Relaxed structures from a DFT study of the reaction O-H* + SiMe2(NMe2)2 → O-SiMe2(NMe2)* + HNMe2 (first ligand exchange) on α-cristobalite SiO2(101) with 4.9 single silanols per nm²

They can include metastable forms and reference structures, such as a clean host or a free molecule. Learned potentials proposed many of the starting structures, and made any amorphous part.

A slab (C4H27NO64Si33), relaxed in r2SCAN+rVV10 with the first 40 atoms held:
129
Lattice="12.8567 0 0 -2.0524 12.6918 0 0 0 27.5" pbc="T T F"
H 7.08 2.814 6
H 3.353 5.987 6
H -0.375 9.16 6
H 8.755 12.333 6
H 1.73 0.184 6.474
H 10.859 3.357 6.474
H 7.132 6.53 6.474
H 3.405 9.703 6.474
O 5.86 1.102 7.332
O 2.133 4.275 7.332
O 11.262 7.448 7.332
O 7.535 10.621 7.332
Si 6.589 2.542 7.355
Si 2.862 5.715 7.355
Si -0.866 8.888 7.355
Si 8.264 12.061 7.355
Si 2.254 0.295 7.843
O 9.267 0.518 7.773
Si 11.383 3.467 7.843
O 5.539 3.691 7.773
Si 7.656 6.64 7.843
O 1.812 6.864 7.773
Si 3.929 9.813 7.843
O 10.941 10.037 7.773
O 0 2.816 7.898
O 9.129 5.989 7.898
O 5.402 9.162 7.898
O 1.675 12.335 7.898
Si 5.232 0.017 8.345
O 2.383 1.84 8.29
Si 1.505 3.19 8.345
O 11.512 5.013 8.29
Si 10.634 6.363 8.345
O 7.785 8.186 8.29
Si 6.907 9.536 8.345
O 4.058 11.358 8.29
O 7.806 2.577 8.414
O 4.078 5.75 8.414
O 0.351 8.923 8.414
O 9.481 12.096 8.414
Si 10.775 11.238 8.849
Si 9.107 1.721 8.852
O 10.409 2.676 8.863
Si 5.378 4.893 8.854
O 6.681 5.847 8.864
Si 1.65 8.067 8.856
O 2.955 9.019 8.863
O -0.774 12.187 8.866
O 5.258 0.616 9.844
O 1.539 3.825 9.825
O 10.665 7.004 9.823
O 6.934 10.169 9.826
O 10.523 10.668 10.34
O 8.923 1.16 10.354
O 5.185 4.336 10.36
O 1.453 7.524 10.366
O 0.102 2.119 11.212
O 9.182 5.334 11.206
O 5.451 8.517 11.234
Si 4.603 0.375 11.297
Si 0.864 3.549 11.258
Si 9.98 6.743 11.252
Si 6.254 9.927 11.263
O 1.734 11.668 11.294
O 3.604 1.609 11.608
O -0.177 4.739 11.589
O 8.966 7.951 11.588
O 5.251 11.145 11.591
Si 9.388 1.374 11.891
Si 5.648 4.547 11.899
Si 1.9 7.712 11.913
Si 11.024 10.842 11.866
O -0.369 10.193 12.027
O 10.862 0.765 12.139
O 7.121 3.942 12.149
O 3.379 7.115 12.155
O 9.503 2.94 12.275
O 5.752 6.111 12.29
O -1.694 12.399 12.282
O 5.751 0.379 12.437
Si 12.416 1.108 12.366
O 2.013 3.571 12.396
Si 8.669 4.317 12.367
O 11.132 6.733 12.389
Si 4.924 7.495 12.382
O 1.988 9.261 12.364
O 7.408 9.919 12.396
Si 1.14 10.64 12.403
Si 3.351 2.729 12.748
Si -0.405 5.863 12.733
Si 8.727 9.056 12.749
O 8.332 0.601 12.831
O 4.597 3.755 12.842
O 0.859 6.866 12.822
O 9.992 10.063 12.844
Si 5.052 12.241 12.775
O -0.2 1.825 13.814
O 8.902 5.041 13.813
O 5.136 8.208 13.837
O 1.229 11.383 13.831
H 0.709 1.787 14.143
O 3.024 1.993 14.167
H 9.802 4.981 14.165
O -0.738 5.13 14.151
H 8.68 7.383 14.234
H 6.039 8.194 14.183
O 8.408 8.306 14.159
H 4.88 10.532 14.189
O 4.923 11.495 14.205
H 3.421 1.12 14.279
H -0.431 4.221 14.257
H -0.67 7.794 14.89
H -1.593 11.584 15.025
H 1.802 7.594 15.085
Si 0.803 10.974 15.404
H -1.456 9.26 15.479
C -0.62 8.582 15.65
N 0.645 9.287 15.588
H 2.725 8.975 15.683
H 1.373 0.203 15.767
C 1.792 8.422 15.803
C -0.819 11.81 15.76
H 3.161 11.357 16.083
H 4.217 0.066 16.42
C 2.178 11.664 16.442
H -0.761 8.102 16.628
H -1.198 11.527 16.744
H 1.781 7.989 16.812
H 2.075 11.358 17.485

A slab (C4H27NO64Si33), relaxed in r2SCAN+rVV10 with the first 40 atoms held:
129
Lattice="12.8567 0 0 -2.0524 12.6918 0 0 0 27.5" pbc="T T F"
H 7.08 2.814 6
H 3.353 5.987 6
H -0.375 9.16 6
H 8.755 12.333 6
H 1.73 0.184 6.474
H 10.859 3.357 6.474
H 7.132 6.53 6.474
H 3.405 9.703 6.474
O 5.86 1.102 7.332
O 2.133 4.275 7.332
O 11.262 7.448 7.332
O 7.535 10.621 7.332
Si 6.589 2.542 7.355
Si 2.862 5.715 7.355
Si -0.866 8.888 7.355
Si 8.264 12.061 7.355
Si 2.254 0.294 7.843
O 9.266 0.518 7.774
Si 11.383 3.467 7.843
O 5.539 3.691 7.774
Si 7.656 6.64 7.843
O 1.812 6.864 7.774
Si 3.929 9.813 7.843
O 10.942 10.037 7.774
O 0 2.816 7.898
O 9.129 5.989 7.898
O 5.402 9.162 7.898
O 1.675 12.335 7.898
Si 5.232 0.017 8.345
O 2.383 1.84 8.29
Si 1.505 3.19 8.345
O 11.512 5.013 8.29
Si 10.634 6.363 8.345
O 7.785 8.186 8.29
Si 6.907 9.536 8.345
O 4.058 11.358 8.29
O 7.806 2.577 8.414
O 4.078 5.75 8.414
O 0.351 8.923 8.414
O 9.48 12.096 8.414
Si 9.107 1.721 8.849
Si 10.775 11.238 8.85
O 10.408 2.677 8.863
Si 5.376 4.888 8.854
O 6.678 5.846 8.865
Si 1.651 8.069 8.862
O 2.957 9.018 8.862
O -0.775 12.189 8.865
O 5.285 0.654 9.822
O 1.531 3.825 9.828
O 10.658 7.005 9.823
O 6.909 10.161 9.832
O 8.928 1.149 10.348
O 5.183 4.287 10.343
O 10.529 10.671 10.341
O 1.467 7.552 10.386
Si 4.592 0.381 11.247
O 0.062 2.168 11.24
O 9.163 5.365 11.225
O 1.768 11.651 11.188
Si 0.865 3.576 11.27
Si 9.974 6.767 11.258
O 5.479 8.526 11.317
Si 6.26 9.946 11.291
O 3.554 1.585 11.544
O -0.136 4.796 11.61
O 8.97 7.984 11.596
O 5.258 11.168 11.618
Si 9.397 1.386 11.878
Si 5.641 4.493 11.884
Si 1.914 7.752 11.936
Si 11.049 10.866 11.861
O -0.336 10.24 12.009
O 7.124 3.91 12.143
O 10.858 0.76 12.153
O 9.527 2.956 12.235
O 5.729 6.061 12.238
O 3.381 7.135 12.19
O -1.678 12.43 12.252
O 5.729 0.414 12.399
Si 12.41 1.121 12.376
O 2.022 3.559 12.403
Si 8.666 4.315 12.362
O 11.128 6.759 12.392
Si 4.942 7.458 12.42
O 2.01 9.303 12.391
O 7.442 9.982 12.394
Si 1.175 10.693 12.366
Si 3.341 2.671 12.725
Si 8.746 9.101 12.749
O 8.324 0.643 12.826
O 4.605 3.678 12.83
Si -0.395 5.917 12.75
O 10.028 10.083 12.846
Si 5.033 12.294 12.758
O 0.855 6.935 12.855
O 1.244 11.533 13.743
O -0.208 1.796 13.843
O 8.896 4.996 13.829
O 5.183 8.038 13.916
H 3.155 0.896 14.045
O 3.044 1.861 14.111
H 0.703 1.759 14.167
H 9.808 4.97 14.151
O -0.744 5.187 14.167
H 6.099 8.214 14.17
O 8.396 8.369 14.163
O 4.866 11.576 14.185
H -0.378 4.307 14.308
H 8.718 7.47 14.286
H 1.916 11.34 14.498
H 3.516 9.247 15.059
H 5.373 1.408 15.365
H 1.815 9.206 15.545
H 7.101 1.498 15.704
Si 4.334 11.859 15.71
C 2.803 9.597 15.805
N 2.762 11.068 15.824
C 6.173 0.988 15.981
H 5.699 10.026 16.624
H 0.841 11.135 16.665
H 3.087 9.187 16.782
C 1.834 11.556 16.848
H 6.528 11.573 16.776
H 1.755 12.642 16.801
C 5.557 11.082 16.864
H 5.963 1.235 17.023
H 5.238 11.152 17.907
H 2.142 11.267 17.861

A slab (C4H27NO64Si33), relaxed in r2SCAN+rVV10 with the first 40 atoms held:
129
Lattice="12.8567 0 0 -2.0524 12.6918 0 0 0 27.5" pbc="T T F"
H 7.08 2.814 6
H 3.353 5.987 6
H -0.375 9.16 6
H 8.755 12.333 6
H 1.73 0.184 6.474
H 10.859 3.357 6.474
H 7.132 6.53 6.474
H 3.405 9.703 6.474
O 5.86 1.102 7.332
O 2.133 4.275 7.332
O 11.262 7.448 7.332
O 7.535 10.621 7.332
Si 6.589 2.542 7.355
Si 2.862 5.715 7.355
Si -0.866 8.888 7.355
Si 8.264 12.061 7.355
Si 2.254 0.294 7.843
O 9.266 0.518 7.774
Si 11.383 3.467 7.843
O 5.539 3.691 7.774
Si 7.656 6.64 7.843
O 1.812 6.864 7.774
Si 3.929 9.813 7.843
O 10.942 10.037 7.774
O 0 2.816 7.898
O 9.129 5.989 7.898
O 5.402 9.162 7.898
O 1.675 12.335 7.898
Si 5.232 0.017 8.345
O 2.383 1.84 8.29
Si 1.505 3.19 8.345
O 11.512 5.013 8.29
Si 10.634 6.363 8.345
O 7.785 8.186 8.29
Si 6.907 9.536 8.345
O 4.058 11.358 8.29
O 7.806 2.577 8.414
O 4.078 5.75 8.414
O 0.351 8.923 8.414
O 9.48 12.096 8.414
Si 9.106 1.72 8.849
O 10.408 2.676 8.864
Si 5.376 4.892 8.857
O 6.68 5.846 8.865
Si 1.648 8.065 8.852
O 2.954 9.017 8.865
Si 10.781 11.24 8.85
O -0.774 12.194 8.864
O 5.27 0.651 9.826
O 1.539 3.832 9.823
O 10.641 6.995 9.829
O 6.925 10.156 9.836
O 8.924 1.134 10.342
O 5.174 4.332 10.361
O 1.42 7.506 10.35
O 10.593 10.673 10.35
O 0.08 2.161 11.223
O 1.79 11.634 11.22
Si 4.608 0.371 11.264
Si 0.872 3.574 11.264
O 9.203 5.351 11.288
Si 9.994 6.765 11.287
O 5.491 8.486 11.282
Si 6.284 9.9 11.291
O 3.568 1.558 11.603
O -0.143 4.776 11.61
O 8.991 7.982 11.629
O 5.252 11.097 11.638
Si 9.41 1.353 11.87
Si 5.655 4.498 11.901
Si 1.933 7.668 11.877
Si 11.089 10.884 11.877
O 3.402 7.03 12.032
O 10.88 0.736 12.118
O 7.131 3.884 12.102
O -0.299 10.253 12.097
O 9.521 2.916 12.247
O 5.756 6.051 12.339
O 2.074 9.227 12.303
O -1.632 12.449 12.257
O 5.76 0.383 12.397
Si 12.424 1.123 12.363
O 2.033 3.563 12.391
Si 8.667 4.283 12.39
O 11.176 6.774 12.388
Si 4.927 7.433 12.384
O 7.441 9.92 12.416
Si 1.245 10.612 12.359
Si 3.345 2.685 12.747
O 8.359 0.569 12.815
O 4.62 3.674 12.836
Si -0.377 5.897 12.759
O 0.902 6.885 12.845
Si 8.795 9.105 12.788
O 10.041 10.13 12.84
Si 5.05 12.242 12.764
O -0.229 1.814 13.828
O 1.444 11.329 13.817
O 8.801 4.901 13.882
O 5.123 8.054 13.875
H 4.971 8.996 14.005
H 3.274 1.021 14.232
H 0.671 1.78 14.179
O 3.006 1.945 14.16
H 9.689 5.099 14.204
O -0.716 5.174 14.174
H 2.313 11.202 14.217
O 4.829 11.532 14.198
H -0.43 4.261 14.285
O 8.691 8.442 14.259
H 7.986 7.806 14.409
H 8.431 12.053 14.868
H 7.429 1.735 15.109
H 9.589 0.821 15.312
H 5.787 1.333 15.577
C 7.9 12.557 15.688
C 6.838 1.158 15.824
Si 5.184 12.034 15.774
H 7.851 9.908 16.079
N 6.806 11.749 16.202
H 10.68 0.069 16.482
H 4.113 9.945 16.594
H 3.004 11.311 16.653
H 7.022 1.578 16.814
C 7.273 10.505 16.793
C 4.042 11.011 16.822
H 6.436 9.903 17.145
H 7.92 10.714 17.654
H 4.245 11.138 17.887
